Relaxed surfaces of Ba5K2Nb8O26 (Cm)

Miller indices refer to the conventional cell with roughly a = 49.6 Å, b = 4.0 Å, c = 5.7 Å, beta = 90.2°. A slab's termination, or an adsorbate's site, needn't be the most stable one. Unless it was free, the lattice is the bulk crystal's, which may come from another functional.

A (100) slab (5 Ba, 2 K, 8 Nb and 26 O atoms), relaxed in r2SCAN with the first 26 atoms held:
41
Lattice="4.0139 0 0 0 5.8596 0 0 0 38.6755" pbc="T T F"
Nb 0 2.342 12.101
Ba 2.007 5.324 12.198
O 2.007 2.459 12.289
O 0 1.018 13.618
O 0 4.047 13.719
K 2.007 2.44 15.107
Nb 0 5.339 15.089
O 2.007 5.503 15.11
O 0 4.09 16.514
O 0 1.082 16.575
O 2.007 2.486 17.945
Ba 2.007 5.307 17.997
Nb 0 2.299 18.102
O 0 0.936 19.311
O 0 3.959 19.294
O 2.007 5.236 20.765
Nb 0 5.074 20.915
O 0 0.788 22.185
O 0 3.807 22.226
Nb 0 2.093 23.533
O 2.007 2.282 23.62
K 2.007 5.076 23.677
O 0 0.847 24.945
O 0 3.675 25.102
O 2.007 5.108 26.431
Ba 2.007 2.093 26.454
O 0 0.737 7.99
O 0 3.747 8.011
Ba 2.007 2.22 8.72
Nb 0 5.17 9.097
O 2.007 5.24 9.471
O 0 1.015 10.81
O 0 3.872 10.917
Nb 0 4.982 26.594
O 0 0.691 27.732
O 0 3.68 27.898
O 2.007 2.008 29.202
Nb 0 1.924 29.574
Ba 2.007 4.818 29.98
O 0 0.491 30.648
O 0 3.335 30.703

A (110) slab (15 Ba, 6 K, 24 Nb and 78 O atoms), relaxed in r2SCAN with the first 44 atoms held:
123
Lattice="5.8596 0 0 -0.3279 25.0621 0 0 0 27.5745" pbc="T T F"
O 0.032 0.924 11.672
O 2.937 3.769 11.901
K 5.732 3.826 11.906
Ba 2.749 6.595 12.128
O 5.764 6.571 12.126
O 2.67 9.329 12.348
Ba 5.384 10.548 12.446
O 0.889 13.002 12.643
O 4.061 13.151 12.655
Nb 5.45 14.291 12.746
O 1.353 15.898 12.875
O 4.252 16.063 12.889
Nb 2.67 17.189 12.979
O 1.346 18.701 13.101
O 4.374 18.802 13.109
Nb -0.193 20.167 13.218
O 1.41 21.648 13.337
O 4.418 21.588 13.333
Nb 2.627 23.171 13.46
O 1.264 24.376 13.557
O 4.287 24.359 13.555
Nb 5.73 0.913 13.685
O 1.444 2.178 13.787
O 4.463 2.22 13.79
Nb 2.748 3.522 13.895
O 1.502 4.929 14.008
O 4.331 5.087 14.02
Nb 5.618 6.572 14.14
O 1.379 7.685 14.229
O 4.331 7.891 14.246
Nb 2.536 9.44 14.37
O 1.148 10.591 14.463
O 3.839 10.741 14.475
Ba 2.447 13.11 14.665
O 5.573 14.423 14.77
Ba -0.208 17.125 14.987
O 2.787 17.216 14.995
O -0.029 20.028 15.221
K 2.768 20.025 15.22
O 2.814 22.854 15.448
Ba -0.225 22.905 15.452
O 0.032 0.602 15.673
O 2.937 3.448 15.902
K 5.732 3.505 15.907
K 5.75 4.193 7.86
O 2.979 4.278 7.967
Ba 2.727 6.982 8.098
O 5.741 6.837 8.189
O 0.827 13.662 8.184
Ba 5.201 11.095 8.337
O 2.897 9.592 8.386
O 4.058 13.547 8.497
O 4.173 16.429 8.513
O 2.565 22.428 8.643
O 1.533 19.138 8.74
Nb 5.378 14.735 8.774
O 5.517 21.826 8.775
O 1.288 16.393 8.864
Nb 2.702 17.534 9.031
O 4.29 19.083 9.053
Nb -0.064 20.157 9.2
O 4.335 24.84 9.249
O 1.405 2.491 9.541
O 1.09 24.815 9.503
Nb 2.711 23.895 9.557
O 4.507 2.52 9.679
Nb 2.836 3.988 9.764
Nb 0.006 1.278 9.861
O 1.456 5.265 10.004
O 4.273 5.39 10.052
Nb 5.64 6.918 10.052
O 1.421 8.007 10.181
Nb 2.557 9.743 10.231
O 1.104 10.909 10.219
O 4.312 8.198 10.262
O 3.853 11.118 10.415
Ba 2.374 13.279 10.498
O 5.553 14.733 10.667
O 2.801 17.552 10.894
Ba -0.206 17.396 11.049
O 0.042 20.312 11.103
K 2.83 20.424 11.191
Ba -0.203 23.167 11.355
O 2.83 23.203 11.36
O -0.041 6.246 16.205
Ba 2.786 6.22 16.256
O 2.619 9.086 16.4
Ba 5.35 10.51 16.638
O 0.926 12.717 16.736
O 4.025 12.878 16.888
O 1.326 15.611 16.893
O 4.308 15.775 16.93
Nb 5.463 14.053 16.965
Nb 2.664 16.894 17.139
O 1.305 18.375 17.124
O 4.338 18.468 17.13
O 1.343 21.295 17.313
Nb -0.212 19.855 17.363
O 4.379 21.29 17.36
Nb 2.598 22.802 17.592
O 1.17 24.024 17.609
O 4.225 24.011 17.565
Nb 2.845 2.872 17.709
O 1.296 1.899 17.838
Nb 5.767 0.454 17.913
O 4.436 1.893 18.005
Nb 5.711 6.61 18.128
O 4.188 7.677 18.208
Nb 2.556 9.14 18.303
O 2.624 4.482 18.38
O 1.482 7.445 18.645
O 1.158 10.263 18.61
O 5.441 5.055 18.831
Ba 2.317 12.656 18.828
O -0.127 14.213 18.796
O 3.781 10.358 18.863
Ba 5.61 16.84 19.033
O 2.79 16.93 18.984
O -0.08 19.707 19.218
K 2.718 19.7 19.16
O 2.784 22.413 19.378
O 0.065 0.051 19.626
Ba 5.53 22.536 19.56

A (310) slab (15 Ba, 6 K, 24 Nb and 78 O atoms), relaxed in r2SCAN with the first 43 atoms held:
123
Lattice="5.8596 0 0 -0.3279 25.6969 0 0 0 27.5105" pbc="T T F"
O 1.264 21.893 11.806
O 4.287 21.876 11.802
Ba 5.652 14.507 12.091
O 2.787 14.596 12.112
O 2.67 6.277 12.171
Nb 5.402 23.452 12.182
Ba 5.384 7.466 12.458
O 1.116 24.687 12.48
O 4.135 24.727 12.489
Nb 2.748 0.3 12.795
O -0.029 17.339 12.773
K 2.768 17.336 12.772
O 0.889 9.859 13.035
O 1.502 1.673 13.126
O 4.061 10.005 13.07
O 4.331 1.826 13.163
Nb 5.45 11.116 13.338
Ba -0.225 20.145 13.449
O 2.814 20.095 13.437
Nb 5.618 3.274 13.512
O 1.353 12.684 13.716
O 1.379 4.36 13.774
O 4.331 4.561 13.822
O 4.252 12.845 13.754
Nb 2.67 13.943 14.019
O 5.563 22.836 14.098
Nb 2.536 6.072 14.186
O 1.346 15.418 14.374
O 4.374 15.516 14.398
O 1.148 7.195 14.457
O 3.839 7.341 14.492
Nb -0.193 16.848 14.719
O 2.609 25.611 14.767
K 5.404 25.667 14.78
Ba 2.447 9.651 15.049
O 4.418 18.233 15.053
O 1.41 18.292 15.067
O 5.764 2.647 15.425
Ba 2.749 2.67 15.431
O 5.573 10.932 15.358
Nb 2.627 19.777 15.425
O 4.287 20.936 15.704
O 1.264 20.952 15.708
O 5.543 23.183 7.461
O 1.659 0.001 8.247
O 2.933 7.282 8.155
Ba 5.621 15.698 8.213
O 4.423 0.055 8.345
O 2.8 15.705 8.251
Ba 5.249 8.758 8.384
Nb -0.255 24.651 8.446
O 0.833 11.14 8.723
O -0.096 18.268 8.895
K 2.72 18.338 8.927
Nb 2.912 1.34 9.025
O 4.357 2.697 9.043
O 4.076 11.007 9.092
O 1.516 2.561 9.186
Ba 5.562 21.15 9.374
O 1.302 5.249 9.622
Nb 5.417 12.133 9.557
O 4.357 13.822 9.559
O 2.836 20.925 9.607
Nb 5.669 4.132 9.67
O 1.259 13.766 9.693
O 4.359 5.38 9.849
Nb 2.597 7.006 9.894
Nb 2.644 15.016 9.95
O 1.12 8.098 10.201
O -0.247 23.889 10.17
O 3.883 8.249 10.463
O 1.352 16.39 10.457
O 4.396 16.408 10.481
Nb -0.21 17.893 10.742
O 2.989 0.86 10.799
Ba 2.371 10.405 10.929
K 5.769 0.928 10.979
O 1.316 19.209 11.169
O 4.345 19.182 11.159
O 5.773 3.561 11.443
O 5.637 11.837 11.417
Nb 2.624 20.721 11.428
Ba 2.751 3.766 11.531
Ba 5.651 13.402 15.992
O 2.732 5.375 16.108
O 2.788 13.686 16.085
Nb 5.348 22.591 16.142
O 4.017 23.829 16.427
O 1.002 23.855 16.372
K 2.798 16.384 16.488
Ba 5.315 6.729 16.591
O -0.028 16.322 16.75
Nb 2.381 25.062 16.805
O 1.488 0.874 17.023
O 4.3 0.876 17.036
O 0.951 8.947 17.065
O 4.037 9.076 17.307
O 2.771 19.055 17.462
Ba -0.204 19.502 17.536
Nb 5.589 2.188 17.586
Nb 5.51 10.16 17.625
O 1.379 11.85 17.69
O 4.224 3.481 17.836
Nb 2.717 13.066 17.848
O -0.278 21.933 17.838
O 4.176 11.938 17.855
O 1.45 3.417 18.011
Nb 2.518 5.071 17.97
O 1.172 6.212 18.421
O 4.31 14.589 18.403
O 1.325 14.509 18.498
Nb -0.117 15.777 18.51
O 2.531 24.846 18.628
O 3.775 6.09 18.822
K 5.312 24.436 18.875
O 4.428 17.222 19.123
Ba 2.333 8.402 19.153
O 1.203 17.176 19.231
Nb 2.795 18.194 19.18
O 5.737 1.494 19.282
Ba 2.711 1.571 19.349
O -0.043 9.916 19.37
O 2.828 19.397 20.418

A (510) slab (15 Ba, 6 K, 24 Nb and 78 O atoms), relaxed in r2SCAN with the first 46 atoms held:
123
Lattice="5.8596 0 0 -0.3279 26.9217 0 0 0 27.7307" pbc="T T F"
O 1.502 2.195 11.799
O 4.331 2.341 11.858
Nb -0.193 18.475 11.85
Ba 5.384 8.024 11.978
O -0.296 24.49 12.104
Nb 5.618 3.724 12.413
O 4.418 19.797 12.381
O 1.41 19.854 12.404
Ba 5.652 15.044 12.635
O 2.787 15.129 12.669
O 1.379 4.76 12.829
O 4.331 4.952 12.907
O 0.889 10.308 12.895
O 4.061 10.448 12.951
Nb 2.627 21.271 12.973
O 2.937 0.217 13.168
K 5.732 0.271 13.189
Nb 5.45 11.508 13.377
O 1.264 22.393 13.424
O 4.287 22.377 13.418
Nb 2.536 6.394 13.486
O -0.029 17.747 13.72
K 2.768 17.744 13.719
O 1.148 7.466 13.916
O 3.839 7.606 13.973
O 1.353 13.005 13.978
O 4.252 13.158 14.04
Nb 5.402 23.882 14.022
Ba 2.749 2.848 14.224
O 5.764 2.826 14.215
Nb 2.67 14.206 14.461
O 1.116 25.06 14.495
O 4.135 25.098 14.511
Ba -0.225 20.425 14.796
O 2.814 20.378 14.777
Ba 2.447 9.811 14.858
O 1.346 15.614 15.026
Nb 2.42 26.311 14.998
O 4.374 15.708 15.064
O 2.67 5.393 15.246
O 5.573 11.033 15.349
O 1.502 0.699 15.524
O 4.331 0.845 15.583
Nb -0.193 16.979 15.575
Ba 5.384 6.528 15.702
O 5.563 22.994 15.828
O 5.392 4.166 7.6
O 5.661 14.346 7.897
Ba 5.42 10.179 8.226
O 2.644 21.925 8.191
O 1.606 6.106 8.625
Nb 5.707 5.403 8.797
Ba 5.603 16.711 8.828
O 4.166 12.125 9.036
O 2.783 16.752 9.031
O 4.206 6.491 9.072
O 0.956 11.939 9.146
K 5.679 1.776 9.155
Nb 5.548 13.328 9.365
O 4.316 24.08 9.436
Nb 2.692 23.099 9.478
O 3.017 1.769 9.6
O 1.047 23.968 9.613
Nb 2.517 7.644 9.72
O 0.88 8.462 9.697
O 3.606 9.089 9.691
K 2.728 19.277 9.919
O -0.025 19.243 10.111
O 1.298 14.572 10.315
O 4.261 14.688 10.339
Ba 2.781 4.192 10.446
O 5.801 4.373 10.394
Nb 5.525 25.309 10.473
O 1.095 26.558 10.543
Nb 2.68 15.837 10.612
O 4.19 26.562 10.68
Ba -0.215 21.706 10.956
O 2.81 21.949 11.001
Ba 2.586 12.021 11.087
Nb 2.792 0.939 11.216
O 1.331 17.133 11.365
O 4.35 17.19 11.354
O 2.622 6.929 11.451
O 5.543 12.519 11.776
O 1.309 18.259 16.148
Ba 5.657 13.611 16.24
O 4.405 18.196 16.207
Nb 5.6 2.22 16.312
O 1.385 3.264 16.529
O 2.806 13.657 16.521
O 4.231 3.431 16.633
Nb 2.611 19.753 16.816
O 4.064 9.119 16.916
O 2.629 25.612 16.88
K 5.424 25.751 16.918
Nb 5.408 10.298 17.094
O 4.234 20.827 17.135
O 0.915 9.138 17.239
O 1.187 20.888 17.166
Nb 2.569 4.751 17.412
K 2.786 16.383 17.418
O -0.018 16.062 17.55
O 1.223 6.029 17.715
O 3.882 6.109 17.742
O 1.26 11.768 17.836
O 5.786 1.29 17.88
Nb 5.469 22.235 17.882
O 4.177 11.608 18.117
Ba 2.686 1.409 18.24
Nb 2.71 12.848 18.182
O 0.929 23.65 18.329
O 2.764 18.829 18.393
O 4.084 23.492 18.404
Nb 2.539 24.566 18.426
Ba 2.542 7.743 18.75
Ba 5.549 18.905 18.797
O 2.632 3.821 18.952
O 4.218 14.155 18.97
O 1.52 14.118 19.193
Nb -0.092 15.175 19.202
O -0.234 21.337 19.406
O 2.517 25.833 19.646
O 5.636 16.5 20.352

A (110) slab (15 Ba, 6 K, 24 Nb and 78 O atoms), relaxed in r2SCAN with the first 45 atoms held:
123
Lattice="5.8596 0 0 -0.3279 25.0621 0 0 0 27.576" pbc="T T F"
O -0.029 20.349 11.674
K 2.768 20.346 11.674
Ba -0.225 23.227 11.905
O 2.814 23.175 11.901
O 0.032 0.924 12.127
O 2.937 3.769 12.355
K 5.732 3.826 12.36
Ba 2.749 6.595 12.582
O 5.764 6.571 12.581
O 2.67 9.329 12.802
Ba 5.384 10.548 12.9
O 0.889 13.002 13.097
O 4.061 13.151 13.109
Nb 5.45 14.291 13.201
O 1.353 15.898 13.33
O 4.252 16.063 13.343
Nb 2.67 17.189 13.434
O 1.346 18.701 13.555
O 4.374 18.802 13.563
Nb -0.193 20.167 13.673
O 1.41 21.648 13.792
O 4.418 21.588 13.787
Nb 2.627 23.171 13.914
O 1.264 24.376 14.011
O 4.287 24.359 14.01
Nb 5.73 0.913 14.139
O 1.444 2.178 14.241
O 4.463 2.22 14.244
Nb 2.748 3.522 14.349
O 1.502 4.929 14.462
O 4.331 5.087 14.475
Nb 5.618 6.572 14.594
O 1.379 7.685 14.683
O 4.331 7.891 14.7
Nb 2.536 9.44 14.824
O 1.148 10.591 14.917
O 3.839 10.741 14.929
Ba 2.447 13.11 15.119
O 5.573 14.423 15.225
Ba -0.208 17.125 15.442
O 2.787 17.216 15.449
O -0.029 20.028 15.675
K 2.768 20.025 15.675
Ba -0.225 22.905 15.906
O 2.814 22.854 15.902
Ba 5.363 23.796 7.672
O 2.687 23.447 8.005
O 5.7 1.223 8.21
K 5.628 4.035 8.209
O 5.236 21.301 8.324
O 2.865 4.227 8.429
O 5.764 6.825 8.587
Ba 2.688 6.904 8.557
O 0.858 13.691 8.632
O 2.875 9.592 8.782
Ba 5.214 11.062 8.791
O 4.091 13.545 8.977
O 4.286 16.446 8.968
O 1.623 19.126 9.196
Nb 5.401 14.739 9.251
O 1.439 16.406 9.353
Nb 2.822 17.57 9.517
Nb 0.138 20.32 9.59
O 4.53 19.056 9.703
Nb 2.462 23.608 9.796
O 1.058 24.753 9.945
Nb 5.649 1.272 10.024
O 1.383 21.929 9.993
O 4.241 24.486 9.986
O 4.286 2.511 10.247
O 1.271 2.559 10.192
Nb 2.687 3.868 10.205
Nb 5.603 6.838 10.434
O 1.442 5.314 10.495
O 4.278 5.404 10.473
O 1.419 8.017 10.629
Nb 2.546 9.694 10.612
O 4.307 8.18 10.68
O 1.109 10.898 10.662
O 3.858 11.075 10.859
Ba 2.378 13.239 10.924
O 5.584 14.73 11.151
O 2.84 17.546 11.396
Ba -0.16 17.47 11.465
O 0.126 0.638 16.208
O 3.04 3.374 16.43
K 5.812 3.472 16.371
Ba 2.754 6.253 16.586
O -0.044 6.181 16.686
O 2.631 8.99 16.911
Ba 5.267 10.444 17.079
O 0.877 12.657 17.172
O 1.299 15.617 17.338
O 3.991 12.85 17.379
Nb 5.439 14.023 17.373
O 4.28 15.771 17.397
Nb 2.637 16.89 17.538
O 1.261 18.418 17.553
O 4.286 18.539 17.567
Nb -0.251 19.833 17.832
O 4.317 21.404 17.849
Nb 2.741 22.798 17.771
O 1.539 21.401 17.936
Nb 0.081 0.53 18.042
O 1.442 24.117 18.093
O 4.435 24.116 18.209
Nb 2.932 3.174 18.266
O 4.696 1.835 18.449
O 1.703 1.767 18.536
O 1.714 4.512 18.511
Nb 5.612 6.161 18.545
O 4.524 4.577 18.705
O 4.266 7.353 18.687
Nb 2.403 8.953 18.795
O 1.294 7.23 19.096
O 1.074 10.142 19.05
Ba 2.224 12.571 19.249
O -0.085 14.179 19.207
O 3.69 10.044 19.422
O 2.768 16.978 19.395
Ba 5.593 16.803 19.47
O -0.091 19.565 19.623
K 2.703 19.651 19.664
